Relaxed point defects in HfW2O8 (P2/c)

Each is one defect in a periodic cell, named by the atoms that it adds and removes. Nearby atoms may have rearranged, and its site needn't be the most stable one. Unless it was free, the lattice is the bulk crystal's, which may come from another functional.

One interstitial Hf atom (Hf9O64W16, charge +3, atomic moments summing to 1 μB), loosely relaxed in r2SCAN:
89
Lattice="0.0897 5.8645 9.5451 -0.0897 5.8645 -9.5451 -9.8925 5.8645 -0.0099" pbc="T T T"
O -4.789 9.305 -8.44
Hf -1.263 6.827 -7.183
O -0.638 5.247 -5.953
O -2.932 6.834 -5.985
O -5.63 11.122 -5.974
O -7.97 12.702 -6.023
O -7.657 9.26 -5.886
O -5.279 8.173 -5.768
O -0.407 8.213 -5.809
O -2.79 9.483 -5.832
W -1.282 3.925 -4.939
W -6.239 9.823 -4.925
W -3.648 7.78 -4.628
W -8.671 13.642 -4.643
O -7.111 8.094 -3.759
O -2.153 8.25 -3.754
O -9.5 9.358 -3.816
O -4.584 9.445 -3.794
O -2.04 4.851 -3.582
O -4.324 6.486 -3.612
O -7.039 10.738 -3.605
O -9.298 12.352 -3.592
Hf -3.744 4.879 -2.425
Hf -8.727 10.724 -2.413
Hf -3.726 10.802 -2.439
O -3.139 6.488 -1.256
O -5.408 4.843 -1.204
O -0.491 4.926 -1.226
O -8.043 6.483 -1.228
O -0.361 10.688 -1.159
O -5.407 10.884 -1.226
O -8.049 12.294 -1.17
O -3.035 12.349 -1.236
O -0.304 8.082 -1.062
O -5.327 8.264 -1.109
O -0.293 2.378 -0.978
O -2.897 3.583 -0.983
O -7.798 9.454 -1.019
O -2.871 9.453 -1.046
O -5.229 13.981 -1.044
O -7.834 15.218 -0.96
W -3.85 7.741 -0.216
W -8.674 7.771 -0.177
W -8.715 13.593 -0.168
W -3.744 13.584 -0.161
W -1.3 3.987 0.104
W -6.102 9.84 0.052
W -1.266 9.777 0.084
W -6.142 3.908 0.162
O -2.272 8.153 0.902
O -2.087 2.295 0.997
O -7.053 8.21 0.986
O -4.665 9.435 0.992
O -7.065 13.973 1.011
O -4.578 6.772 1.1
O -9.557 9.516 1.097
O -1.801 11.095 1.147
O -6.814 5.216 1.17
O -1.801 5.315 1.157
O -9.389 6.833 1.194
O -6.893 11.081 1.242
O -9.344 12.402 1.231
O -4.451 12.536 1.157
O -9.876 14.888 1.187
Hf -1.196 7.132 2.256
Hf -6.207 6.835 2.369
Hf -8.613 10.731 2.364
Hf -6.01 12.84 2.382
O -0.425 5.237 3.488
O -2.783 6.728 3.488
O -7.832 12.475 3.468
O -2.619 9.334 3.622
O -7.691 9.514 3.63
O -5.504 11.12 3.551
O -5.24 8.135 3.707
O -0.262 8.132 3.774
W -1.245 3.99 4.634
W -6.03 9.809 4.628
W -3.543 7.704 4.813
W -8.498 13.592 4.887
O -7.053 8.221 5.701
O -9.449 9.448 5.739
O -4.433 9.41 5.703
O -2.1 8.118 5.759
O -4.272 6.457 5.872
O -9.165 12.288 5.893
O -1.92 4.998 5.951
O -6.846 10.759 5.968
Hf -8.498 10.722 7.123

One interstitial W atom (Hf8O64W17, charge +6), loosely relaxed in r2SCAN:
89
Lattice="0.0897 5.8645 9.5451 -0.0897 5.8645 -9.5451 -9.8925 5.8645 -0.0099" pbc="T T T"
O -4.8 9.33 -8.424
Hf -1.247 6.786 -7.172
O -5.648 11.092 -5.953
O -7.993 12.709 -6.027
O -0.615 5.228 -5.93
O -2.886 6.817 -5.931
O -7.522 9.055 -5.938
O -0.414 8.179 -5.785
O -2.764 9.503 -5.838
O -5.193 8.168 -5.726
W -1.292 3.917 -4.929
W -6.194 9.786 -4.89
W -3.612 7.774 -4.607
W -8.748 13.579 -4.645
O -9.492 9.326 -3.793
O -4.569 9.467 -3.773
O -7.125 8.054 -3.725
O -2.107 8.304 -3.738
O -2.023 4.836 -3.55
O -4.309 6.508 -3.583
O -7.068 10.694 -3.618
O -9.299 12.31 -3.549
Hf -3.728 4.922 -2.4
Hf -8.702 10.684 -2.38
Hf -3.733 10.872 -2.414
O -5.423 4.836 -1.229
O -0.5 4.928 -1.158
O -8.04 6.449 -1.244
O -3.148 6.514 -1.236
O -0.357 10.674 -1.159
O -5.424 10.925 -1.188
O -8.051 12.269 -1.151
O -3.053 12.368 -1.157
O -0.307 8.061 -1.073
O -5.354 8.314 -1.073
O -7.801 9.448 -0.973
O -2.879 9.477 -1.037
O -5.222 13.982 -1.017
O -7.84 15.19 -0.993
O -2.903 3.626 -0.929
O -0.246 2.449 -0.836
W -8.592 7.721 -0.151
W -3.866 7.759 -0.196
W -8.708 13.602 -0.191
W -3.788 13.576 -0.066
W -1.348 3.972 0.09
W -1.28 9.763 0.07
W -6.094 9.856 0.069
W -6.145 3.911 0.151
O -2.302 8.168 0.91
O -2.063 2.307 1.038
O -7.035 8.185 0.996
O -4.68 9.478 1.033
O -7.086 13.986 0.991
O -4.589 6.785 1.109
O -6.833 5.213 1.153
O -1.78 5.297 1.181
O -9.355 6.849 1.225
O -0.009 8.944 1.189
O -1.781 11.07 1.153
O -4.548 12.554 1.222
O -9.503 9.649 1.27
O -7.014 11.066 1.297
O -9.309 12.354 1.269
Hf -1.183 7.165 2.23
Hf -6.213 6.793 2.376
W -8.627 10.794 2.377
Hf -6.109 12.95 2.469
O -0.304 5.187 3.467
O -2.753 6.724 3.488
O -7.714 9.657 3.46
O -7.901 12.381 3.467
O -2.635 9.351 3.632
O -5.537 11.141 3.567
O -5.279 8.167 3.699
O -0.263 8.13 3.782
W -1.263 3.978 4.683
W -5.996 9.821 4.657
W -3.537 7.708 4.779
W -8.525 13.6 4.931
O -7.103 8.302 5.577
O -9.439 9.441 5.721
O -4.446 9.475 5.678
O -2.122 8.118 5.76
O -1.921 5.045 5.948
O -4.282 6.491 5.86
O -6.843 10.78 5.908
O -9.188 12.263 5.892
Hf -8.532 10.694 7.115

One interstitial W atom (Hf8O64W17, charge +5, atomic moments summing to 1 μB), loosely relaxed in r2SCAN:
89
Lattice="0.0897 5.8645 9.5451 -0.0897 5.8645 -9.5451 -9.8925 5.8645 -0.0099" pbc="T T T"
O -4.796 9.332 -8.419
Hf -1.271 6.803 -7.174
O -5.648 11.105 -5.956
O -0.616 5.225 -5.947
O -2.912 6.808 -5.937
O -7.593 9.143 -5.899
O -0.428 8.177 -5.784
O -2.81 9.482 -5.829
O -5.244 8.151 -5.729
W -1.285 3.915 -4.943
W -6.219 9.8 -4.897
W -3.637 7.765 -4.602
W -8.751 13.603 -4.645
O -9.499 9.331 -3.794
O -4.585 9.454 -3.773
O -7.121 8.064 -3.721
O -2.132 8.279 -3.742
O -2.02 4.843 -3.574
O -4.304 6.488 -3.569
O -7.067 10.711 -3.61
O -9.293 12.323 -3.559
Hf -3.679 4.907 -2.365
Hf -8.719 10.684 -2.373
Hf -3.733 10.84 -2.423
O -5.398 4.84 -1.217
O -0.506 4.93 -1.191
O -8.052 6.445 -1.224
O -3.12 6.51 -1.227
O -0.365 10.668 -1.161
O -5.42 10.896 -1.211
O -3.043 12.36 -1.188
O -0.305 8.053 -1.053
O -5.342 8.272 -1.088
O -8.047 12.276 -1.149
O -7.799 9.437 -1
O -2.874 9.465 -1.036
O -5.211 13.996 -1.025
O -7.838 15.192 -0.986
O -0.26 2.417 -0.88
O -2.874 3.602 -0.916
W -3.862 7.757 -0.196
W -8.699 13.601 -0.179
W -8.621 7.735 -0.149
W -3.75 13.589 -0.107
W -1.274 3.988 0.142
W -6.101 9.845 0.064
W -1.277 9.762 0.085
W -6.131 3.912 0.156
O -2.291 8.173 0.923
O -2.07 2.305 1.039
O -7.033 8.183 0.988
O -4.67 9.456 1.011
O -7.07 13.982 1.003
O -4.576 6.782 1.12
O -6.828 5.215 1.155
O -1.785 5.335 1.168
O -9.374 6.855 1.231
O 0.006 8.973 1.194
O -9.524 9.629 1.199
O -1.792 11.077 1.151
O -4.493 12.56 1.199
O -6.971 11.047 1.251
O -9.301 12.369 1.286
Hf -1.197 7.151 2.247
Hf -6.21 6.801 2.37
W -8.611 10.822 2.406
Hf -6.06 12.891 2.428
O -0.384 5.167 3.452
O -2.772 6.719 3.497
O -7.896 6.876 3.518
O -7.711 9.684 3.495
O -7.865 12.427 3.481
O -2.631 9.338 3.625
O -5.516 11.122 3.568
O -5.284 8.169 3.716
O -0.267 8.121 3.788
W -1.282 3.979 4.653
W -5.993 9.825 4.683
W -3.546 7.706 4.793
W -8.515 13.602 4.931
O -7.106 8.316 5.598
O -9.457 9.449 5.722
O -4.441 9.474 5.696
O -2.128 8.119 5.767
O -1.939 5.031 5.94
O -4.289 6.485 5.868
O -6.837 10.793 5.925
O -9.185 12.269 5.901
Hf -8.545 10.704 7.122

O in place of one Hf atom (Hf7O65W16, charge -2), loosely relaxed in r2SCAN:
88
Lattice="0.0897 5.8645 9.5451 -0.0897 5.8645 -9.5451 -9.8925 5.8645 -0.0099" pbc="T T T"
O -1.986 7.434 -7.088
O -3.014 6.952 -6.351
O -5.608 11.105 -5.981
O -0.613 5.194 -5.878
O -7.78 9.448 -5.851
O -7.884 12.681 -5.945
O -5.386 8.176 -5.826
O -2.774 9.454 -5.768
O -0.279 8.345 -5.637
W -6.295 9.807 -4.966
W -1.295 3.966 -4.926
W -3.658 7.889 -4.666
W -8.652 13.652 -4.622
O -4.249 6.445 -3.794
O -2.146 8.076 -3.79
O -7.138 8.162 -3.77
O -4.558 9.384 -3.79
O -9.518 9.41 -3.745
O -6.976 10.753 -3.578
O -9.286 12.357 -3.561
O -2.014 4.898 -3.499
O -2.017 10.72 -3.511
Hf -3.678 4.853 -2.406
Hf -8.652 10.755 -2.368
Hf -3.676 10.788 -2.389
O -5.403 4.912 -1.218
O -0.434 4.912 -1.154
O -8.029 6.528 -1.211
O -3.134 6.472 -1.241
O -5.393 10.773 -1.227
O -0.464 10.794 -1.192
O -8.002 12.344 -1.181
O -3.097 12.349 -1.197
O -5.297 8.15 -1.08
O -0.282 8.099 -1.099
O -5.279 14.042 -1.082
O -2.866 3.551 -0.958
O -2.895 9.377 -1.049
O -7.802 9.476 -1.007
O -7.818 15.3 -0.978
O -0.411 2.282 -0.894
W -3.809 7.754 -0.182
W -8.731 13.626 -0.15
W -3.829 13.607 -0.146
W -8.771 7.677 -0.016
W -6.161 3.973 0.132
W -6.175 9.82 0.099
W -1.233 9.798 0.149
W -1.152 3.918 0.175
O -4.701 3.515 1.045
O -2.136 8.088 0.955
O -7.064 8.161 1.008
O -4.696 9.363 1.01
O -7.049 14.025 1.002
O -2.325 2.399 1.089
O -9.605 9.357 1.123
O -1.999 10.948 1.129
O -4.571 12.611 1.148
O -9.635 15.189 1.055
O -1.815 5.236 1.208
O -6.792 5.261 1.186
O -9.333 6.61 1.181
O -4.507 6.773 1.175
O -6.819 11.1 1.175
O -9.424 12.616 1.192
Hf -6.167 6.883 2.391
Hf -1.216 6.881 2.359
Hf -6.215 12.691 2.382
O -2.887 6.799 3.548
O -0.544 5.322 3.604
O -5.518 11.131 3.58
O -7.866 12.677 3.559
O -2.726 9.395 3.745
O -7.648 9.454 3.712
O -0.328 8.146 3.792
O -5.286 8.17 3.763
W -1.13 3.979 4.613
W -6.193 9.847 4.649
W -3.602 7.769 4.906
W -8.577 13.635 4.939
O -7.058 8.248 5.817
O -4.508 9.432 5.77
O -4.293 6.443 5.916
O -2.165 8.107 5.873
O -9.421 9.503 5.864
O -6.897 10.843 5.981
O -9.246 12.359 5.971
Hf -8.588 10.795 7.228

O in place of one Hf atom (Hf7O65W16, charge -4), loosely relaxed in r2SCAN:
88
Lattice="0.0897 5.8645 9.5451 -0.0897 5.8645 -9.5451 -9.8925 5.8645 -0.0099" pbc="T T T"
O -2.163 6.801 -6.826
O -5.629 11.138 -5.974
O -7.923 12.702 -5.964
O -0.492 5.055 -5.91
O -2.989 6.789 -5.79
O -5.397 8.198 -5.763
O -7.774 9.429 -5.824
O -2.851 9.403 -5.793
O -0.337 8.301 -5.62
W -1.304 3.932 -4.937
W -6.301 9.862 -4.917
W -8.695 13.659 -4.623
W -3.761 7.823 -4.549
O -7.157 8.199 -3.728
O -9.543 9.385 -3.748
O -4.651 9.504 -3.749
O -2.074 4.952 -3.606
O -2.246 8.282 -3.647
O -7.038 10.825 -3.584
O -9.313 12.363 -3.559
O -4.463 6.506 -3.513
Hf -3.726 4.906 -2.455
Hf -8.726 10.738 -2.358
Hf -3.637 10.763 -2.416
O -0.496 4.933 -1.254
O -5.427 4.946 -1.221
O -7.997 6.517 -1.236
O -3.116 6.469 -1.189
O -5.353 10.817 -1.218
O -0.447 10.781 -1.214
O -8.003 12.332 -1.169
O -3.081 12.365 -1.218
O -2.889 3.618 -1.115
O -0.253 8.087 -1.08
O -5.268 8.176 -1.074
O -2.874 9.368 -1.057
O -0.309 2.331 -1.043
O -7.751 9.507 -1.033
O -5.238 14.096 -1.034
O -7.794 15.283 -0.983
W -3.788 7.761 -0.161
W -3.709 13.664 -0.154
W -8.742 7.719 -0.087
W -8.694 13.622 -0.129
W -1.178 3.914 0.144
W -6.105 3.96 0.127
W -1.197 9.76 0.123
W -6.135 9.854 0.088
O -2.17 2.461 0.832
O -2.105 8.068 0.959
O -7.041 8.183 0.983
O -9.553 9.422 1.011
O -4.662 9.394 1.012
O -7.005 14.022 1.015
O -4.632 3.597 1.054
O -9.364 6.685 1.118
O -2.039 10.885 1.059
O -9.595 15.199 1.052
O -6.796 5.244 1.182
O -1.829 5.244 1.174
O -4.522 6.796 1.194
O -6.767 11.136 1.172
O -9.4 12.624 1.217
O -4.476 12.716 1.198
Hf -1.212 6.816 2.378
Hf -6.213 6.867 2.364
Hf -6.113 12.719 2.389
O -2.904 6.772 3.539
O -0.597 5.231 3.574
O -5.505 11.116 3.576
O -7.801 12.677 3.564
O -5.306 8.16 3.74
O -2.713 9.353 3.688
O -7.673 9.461 3.688
O -0.322 8.082 3.795
W -1.245 3.906 4.614
W -6.21 9.828 4.625
W -3.614 7.768 4.885
W -8.551 13.631 4.92
O -4.52 9.426 5.732
O -2.166 8.118 5.84
O -7.074 8.249 5.793
O -4.299 6.473 5.923
O -9.428 9.489 5.863
O -9.209 12.339 5.947
O -1.926 4.978 5.98
O -6.895 10.828 5.961
Hf -8.574 10.774 7.209

O in place of one Hf atom (Hf7O65W16, charge -6), loosely relaxed in r2SCAN:
88
Lattice="0.0897 5.8645 9.5451 -0.0897 5.8645 -9.5451 -9.8925 5.8645 -0.0099" pbc="T T T"
O -1.253 7.197 -6.792
O -3.895 6.688 -6.175
O -0.459 4.969 -5.9
O -0.544 7.955 -5.896
O -5.64 11.186 -5.945
O -5.528 8.371 -5.807
O -2.855 9.284 -5.826
O -7.851 9.531 -5.758
W -1.303 3.89 -4.902
W -3.735 7.914 -4.871
W -6.346 9.938 -4.883
W -8.868 13.784 -4.701
O -2.147 8.007 -3.896
O -4.667 9.464 -3.794
O -7.161 8.254 -3.708
O -9.553 9.376 -3.71
O -2.079 4.952 -3.623
O -4.34 6.654 -3.579
O -9.35 12.436 -3.561
O -2.043 10.637 -3.543
O -7.028 10.895 -3.507
Hf -3.77 5.06 -2.506
Hf -3.627 10.713 -2.457
Hf -8.759 10.831 -2.396
O -3.039 12.386 -1.365
O -7.895 6.649 -1.295
O -2.882 3.663 -1.178
O -0.505 4.939 -1.237
O -5.392 4.985 -1.198
O -3.085 6.506 -1.151
O -5.344 10.841 -1.229
O -0.303 2.314 -1.066
O -5.22 8.211 -1.058
O -0.414 10.825 -1.106
O -8.01 12.361 -1.135
O -0.21 8.143 -0.992
O -2.82 9.404 -1
O -7.76 9.578 -1.021
O -7.787 15.338 -0.947
W -3.722 13.666 -0.315
W -8.706 7.785 -0.107
W -3.76 7.793 -0.107
W -8.643 13.636 -0.044
W -1.227 3.875 0.104
W -6.084 3.951 0.135
W -6.125 9.904 0.093
W -1.174 9.791 0.23
O -2.217 2.407 0.765
O -4.514 12.624 0.925
O -4.598 3.529 1.014
O -9.208 6.616 1.03
O -2.067 8.071 1.027
O -7.03 8.247 0.988
O -9.605 9.377 1.011
O -4.645 9.44 1.023
O -6.951 14.033 1.003
O -9.561 15.226 1.128
O -6.74 5.239 1.198
O -1.856 5.198 1.159
O -4.517 6.829 1.219
O -1.969 10.944 1.194
O -6.729 11.174 1.188
O -9.386 12.618 1.27
Hf -1.185 6.669 2.438
Hf -6.28 6.892 2.401
Hf -5.77 12.575 2.526
O -2.881 6.728 3.549
O -7.855 6.895 3.537
O -0.588 5.056 3.583
O -5.677 10.908 3.632
O -7.655 12.742 3.556
O -5.275 8.134 3.736
O -2.702 9.317 3.698
O -0.305 8.015 3.809
O -7.821 9.458 3.815
W -1.038 3.668 4.706
W -6.302 9.655 4.826
W -3.612 7.753 4.866
W -8.498 13.634 4.874
O -2.157 8.087 5.835
O -7.031 8.172 5.777
O -4.492 9.422 5.762
O -4.29 6.446 5.893
O -9.154 12.323 5.904
O -9.399 9.508 6.009
O -6.867 10.812 6.102
Hf -8.555 10.88 7.308
O -5.161 8.284 8.384

O in place of one Hf atom (Hf7O65W16, charge -1, atomic moments summing to 0.9 μB), loosely relaxed in r2SCAN:
88
Lattice="0.0897 5.8645 9.5451 -0.0897 5.8645 -9.5451 -9.8925 5.8645 -0.0099" pbc="T T T"
O -1.978 7.289 -7.196
O -2.937 6.913 -6.382
O -5.594 11.099 -5.998
O -7.882 12.678 -5.967
O -0.63 5.205 -5.863
O -7.789 9.472 -5.881
O -5.367 8.179 -5.833
O -2.787 9.402 -5.764
O -0.316 8.33 -5.662
W -6.305 9.8 -5.004
W -1.293 3.963 -4.914
W -8.66 13.646 -4.654
W -3.677 7.947 -4.616
O -4.234 6.454 -3.798
O -2.149 8.076 -3.766
O -7.135 8.174 -3.798
O -9.506 9.415 -3.745
O -4.558 9.368 -3.741
O -6.946 10.764 -3.603
O -9.282 12.355 -3.586
O -2.007 4.879 -3.466
O -2.036 10.722 -3.529
Hf -3.68 4.867 -2.412
Hf -8.592 10.77 -2.4
Hf -3.662 10.827 -2.351
O -5.405 4.882 -1.222
O -0.397 4.964 -1.165
O -8.065 6.532 -1.208
O -3.135 6.468 -1.243
O -5.388 10.776 -1.224
O -0.48 10.788 -1.205
O -7.993 12.354 -1.192
O -3.079 12.379 -1.168
O -5.3 8.144 -1.081
O -0.284 8.103 -1.101
O -5.298 13.986 -1.109
O -2.901 9.381 -1.044
O -7.796 9.475 -1.027
O -7.819 15.305 -0.982
O -2.853 3.534 -0.869
O -0.454 2.292 -0.849
W -3.81 7.757 -0.185
W -8.735 13.624 -0.153
W -3.868 13.637 -0.153
W -8.777 7.68 0.003
W -6.189 3.984 0.141
W -1.09 3.96 0.129
W -6.179 9.814 0.092
W -1.228 9.792 0.147
O -4.708 3.503 1.025
O -2.135 8.09 0.955
O -7.07 8.153 1.002
O -4.706 9.351 1.012
O -7.051 14.031 0.997
O -9.626 15.199 1.047
O -9.559 9.388 1.105
O -1.994 10.95 1.128
O -1.808 5.218 1.209
O -6.797 5.276 1.186
O -9.349 6.616 1.194
O -4.497 6.765 1.172
O -6.82 11.097 1.167
O -9.429 12.621 1.189
O -4.563 12.62 1.161
O -2.322 2.364 1.286
Hf -6.139 6.9 2.392
Hf -1.229 6.874 2.356
Hf -6.224 12.675 2.374
O -7.872 12.688 3.55
O -0.552 5.314 3.602
O -2.889 6.806 3.56
O -5.521 11.134 3.585
O -7.654 9.456 3.702
O -0.333 8.15 3.793
O -5.286 8.176 3.773
O -2.731 9.403 3.767
W -1.126 3.979 4.618
W -6.203 9.847 4.648
W -3.599 7.776 4.922
W -8.585 13.635 4.934
O -7.082 8.249 5.804
O -4.515 9.435 5.782
O -9.44 9.508 5.835
O -4.293 6.448 5.932
O -2.164 8.106 5.893
O -6.908 10.841 5.98
O -9.247 12.36 5.967
Hf -8.598 10.793 7.221

O in place of one Hf atom (Hf7O65W16, charge -3, atomic moments summing to 0.9 μB), loosely relaxed in r2SCAN:
88
Lattice="0.0897 5.8645 9.5451 -0.0897 5.8645 -9.5451 -9.8925 5.8645 -0.0099" pbc="T T T"
O -2.167 6.987 -6.69
O -5.614 11.12 -5.981
O -7.905 12.678 -5.966
O -0.535 5.094 -5.927
O -3.143 6.615 -5.856
O -7.782 9.444 -5.857
O -5.382 8.19 -5.763
O -2.815 9.319 -5.738
O -0.328 8.286 -5.637
W -1.307 3.948 -4.946
W -6.315 9.841 -4.95
W -8.674 13.637 -4.634
W -3.746 7.873 -4.475
O -7.165 8.194 -3.751
O -9.548 9.395 -3.765
O -4.614 9.471 -3.742
O -2.085 4.958 -3.612
O -4.456 6.525 -3.562
O -2.213 8.106 -3.644
O -7.018 10.798 -3.593
O -9.304 12.348 -3.57
Hf -3.706 4.865 -2.43
Hf -8.71 10.733 -2.361
Hf -3.657 10.831 -2.374
O -5.42 4.95 -1.227
O -0.483 4.925 -1.249
O -8.001 6.512 -1.241
O -3.124 6.482 -1.22
O -5.366 10.819 -1.217
O -0.455 10.795 -1.215
O -8.009 12.335 -1.179
O -3.058 12.386 -1.205
O -2.878 3.62 -1.101
O -0.257 8.106 -1.088
O -5.27 8.181 -1.085
O -2.878 9.394 -1.053
O -0.311 2.33 -1.026
O -7.753 9.5 -1.029
O -5.226 14.098 -1.042
O -7.793 15.289 -0.988
W -3.789 7.771 -0.18
W -8.735 7.713 -0.085
W -8.701 13.628 -0.144
W -3.715 13.674 -0.132
W -6.108 3.964 0.119
W -1.205 9.798 0.139
W -6.145 9.853 0.1
W -1.16 3.918 0.154
O -2.173 2.464 0.856
O -4.634 3.588 1.049
O -2.112 8.097 0.953
O -7.034 8.181 0.985
O -9.548 9.425 1.029
O -4.665 9.396 1.008
O -7.006 14.025 1.005
O -9.602 15.215 1.047
O -9.354 6.69 1.128
O -1.996 10.944 1.102
O -6.787 5.247 1.175
O -1.821 5.255 1.171
O -4.508 6.801 1.181
O -6.774 11.137 1.176
O -9.409 12.637 1.207
O -4.473 12.704 1.202
Hf -6.191 6.866 2.359
Hf -1.225 6.853 2.351
Hf -6.131 12.726 2.388
O -2.897 6.764 3.545
O -0.593 5.249 3.565
O -5.527 11.121 3.578
O -7.819 12.685 3.556
O -5.3 8.16 3.742
O -2.714 9.345 3.686
O -7.673 9.444 3.69
O -0.327 8.098 3.784
W -1.178 3.924 4.602
W -6.212 9.829 4.625
W -3.609 7.774 4.878
W -8.573 13.625 4.917
O -4.518 9.438 5.731
O -2.168 8.126 5.843
O -7.076 8.239 5.799
O -9.441 9.484 5.843
O -4.296 6.475 5.922
O -9.23 12.333 5.941
O -1.945 4.873 5.996
O -6.907 10.823 5.96
Hf -8.578 10.777 7.214

O in place of one Hf atom (Hf7O65W16, charge -5, atomic moments summing to 0.9 μB), loosely relaxed in r2SCAN:
88
Lattice="0.0897 5.8645 9.5451 -0.0897 5.8645 -9.5451 -9.8925 5.8645 -0.0099" pbc="T T T"
O -3.899 6.82 -6.304
O -5.647 11.201 -5.985
O -7.954 12.661 -5.98
O -0.54 5.056 -5.916
O -5.523 8.378 -5.783
O -7.862 9.518 -5.806
O -2.813 9.457 -5.833
O -0.341 8.34 -5.64
O -2.224 6.947 -4.989
W -1.31 3.901 -4.935
W -6.375 9.964 -4.917
W -3.811 7.842 -4.744
W -8.733 13.62 -4.649
O -4.751 9.503 -3.829
O -7.182 8.275 -3.726
O -9.569 9.362 -3.75
O -2.088 4.864 -3.572
O -4.458 6.608 -3.561
O -7.085 10.917 -3.555
O -9.377 12.342 -3.569
O -2.473 8.71 -3.505
Hf -3.474 10.5 -2.566
Hf -3.762 4.948 -2.476
Hf -8.77 10.702 -2.373
O -3.001 12.296 -1.402
O -7.954 6.528 -1.28
O -5.216 10.759 -1.301
O -2.858 3.622 -1.163
O -5.395 4.948 -1.213
O -0.507 4.94 -1.217
O -3.08 6.475 -1.193
O -0.414 10.787 -1.164
O -8.007 12.307 -1.181
O -0.249 2.34 -1.09
O -5.187 8.168 -1.108
O -0.203 8.118 -1.031
O -2.799 9.386 -0.953
O -7.716 9.522 -1.047
O -7.766 15.281 -0.987
W -3.65 13.588 -0.371
W -8.68 7.74 -0.131
W -3.74 7.766 -0.143
W -8.632 13.599 -0.114
W -6.059 9.894 0.025
W -6.062 3.907 0.124
W -1.197 3.874 0.147
W -1.144 9.807 0.22
O -2.159 2.362 0.772
O -6.995 8.208 0.939
O -4.471 12.572 0.862
O -4.594 3.495 1.021
O -2.061 8.092 0.997
O -9.563 9.402 1.004
O -4.627 9.386 1.003
O -6.919 13.986 0.977
O -9.267 6.7 1.095
O -6.664 11.166 1.114
O -9.533 15.214 1.098
O -6.741 5.211 1.17
O -1.842 5.208 1.177
O -4.503 6.797 1.197
O -1.897 10.979 1.194
O -9.369 12.615 1.227
Hf -6.232 6.872 2.325
Hf -1.188 6.787 2.368
Hf -5.761 12.679 2.421
O -0.522 5.229 3.532
O -2.877 6.75 3.512
O -7.633 12.74 3.517
O -5.601 10.973 3.558
O -2.713 9.323 3.691
O -7.71 9.378 3.717
O -5.317 8.098 3.752
O -0.301 8.064 3.775
W -1.222 3.976 4.627
W -6.233 9.722 4.661
W -8.49 13.624 4.831
W -3.605 7.699 4.889
O -4.509 9.38 5.735
O -2.157 8.066 5.828
O -7.115 8.171 5.811
O -1.78 5.22 5.897
O -4.244 6.359 5.871
O -9.457 9.471 5.874
O -9.103 12.303 5.869
O -6.868 10.755 6.002
Hf -8.573 10.769 7.207
O -5.097 8.246 8.363

O in place of one Hf atom (Hf7O65W16, charge +1, atomic moments summing to 2.6 μB), loosely relaxed in r2SCAN:
88
Lattice="0.0897 5.8645 9.5451 -0.0897 5.8645 -9.5451 -9.8925 5.8645 -0.0099" pbc="T T T"
O -1.99 7.364 -7.194
O -2.949 6.938 -6.363
O -5.609 11.093 -6.009
O -0.631 5.206 -5.924
O -7.788 9.438 -5.891
O -7.915 12.678 -5.939
O -5.353 8.17 -5.829
O -2.772 9.427 -5.752
O -0.314 8.347 -5.628
W -6.297 9.777 -5.021
W -1.166 4.003 -4.857
W -3.638 7.937 -4.624
W -8.675 13.662 -4.625
O -4.206 6.442 -3.806
O -7.139 8.162 -3.805
O -9.484 9.423 -3.755
O -4.557 9.373 -3.761
O -2.144 8.101 -3.728
O -6.925 10.759 -3.616
O -9.276 12.361 -3.558
O -1.951 4.937 -3.495
O -2.041 10.751 -3.508
Hf -3.668 4.87 -2.45
Hf -8.541 10.746 -2.412
Hf -3.7 10.799 -2.373
O -5.382 4.914 -1.25
O -0.374 4.996 -1.192
O -3.137 6.447 -1.235
O -8.094 6.544 -1.194
O -5.397 10.772 -1.22
O -0.531 10.844 -1.163
O -7.975 12.363 -1.201
O -3.091 12.376 -1.2
O -5.298 8.128 -1.073
O -5.309 13.994 -1.132
O -2.913 9.388 -1.043
O -7.792 9.471 -1.025
O -7.792 15.301 -0.964
O -0.486 2.297 -0.851
O -2.841 3.532 -0.896
O -0.215 8.21 -0.941
W -3.869 13.646 -0.191
W -3.839 7.699 -0.147
W -8.806 7.69 0.02
W -8.578 13.565 -0.045
W -6.16 4.008 0.093
W -1.077 3.989 0.088
W -6.17 9.798 0.098
W -1.36 9.832 0.09
O -4.698 3.507 0.992
O -2.168 8.09 0.964
O -7.091 8.151 1.001
O -4.696 9.326 1.018
O -7.022 14.019 1.02
O -9.684 15.119 0.975
O -9.557 9.41 1.079
O -4.543 12.613 1.125
O -1.797 5.236 1.191
O -6.83 5.256 1.162
O -9.367 6.621 1.213
O -4.545 6.713 1.178
O -2 10.948 1.196
O -6.799 11.09 1.167
O -9.366 12.568 1.22
O -2.338 2.362 1.334
Hf -1.221 6.859 2.344
Hf -6.242 6.844 2.364
Hf -6.117 12.61 2.415
O -2.937 6.77 3.514
O -7.829 12.635 3.539
O -0.56 5.336 3.614
O -5.483 11.099 3.608
O -5.316 8.158 3.738
O -7.673 9.47 3.734
O -0.305 8.156 3.778
O -2.681 9.335 3.855
W -1.127 4.004 4.642
W -6.246 9.871 4.709
W -3.748 7.729 4.794
W -8.556 13.583 4.891
O -2.227 8.22 5.743
O -7.07 8.27 5.818
O -4.55 9.429 5.76
O -4.294 6.468 5.923
O -9.453 9.509 5.888
O -6.937 10.893 6.007
O -9.247 12.35 5.957
Hf -8.617 10.802 7.255
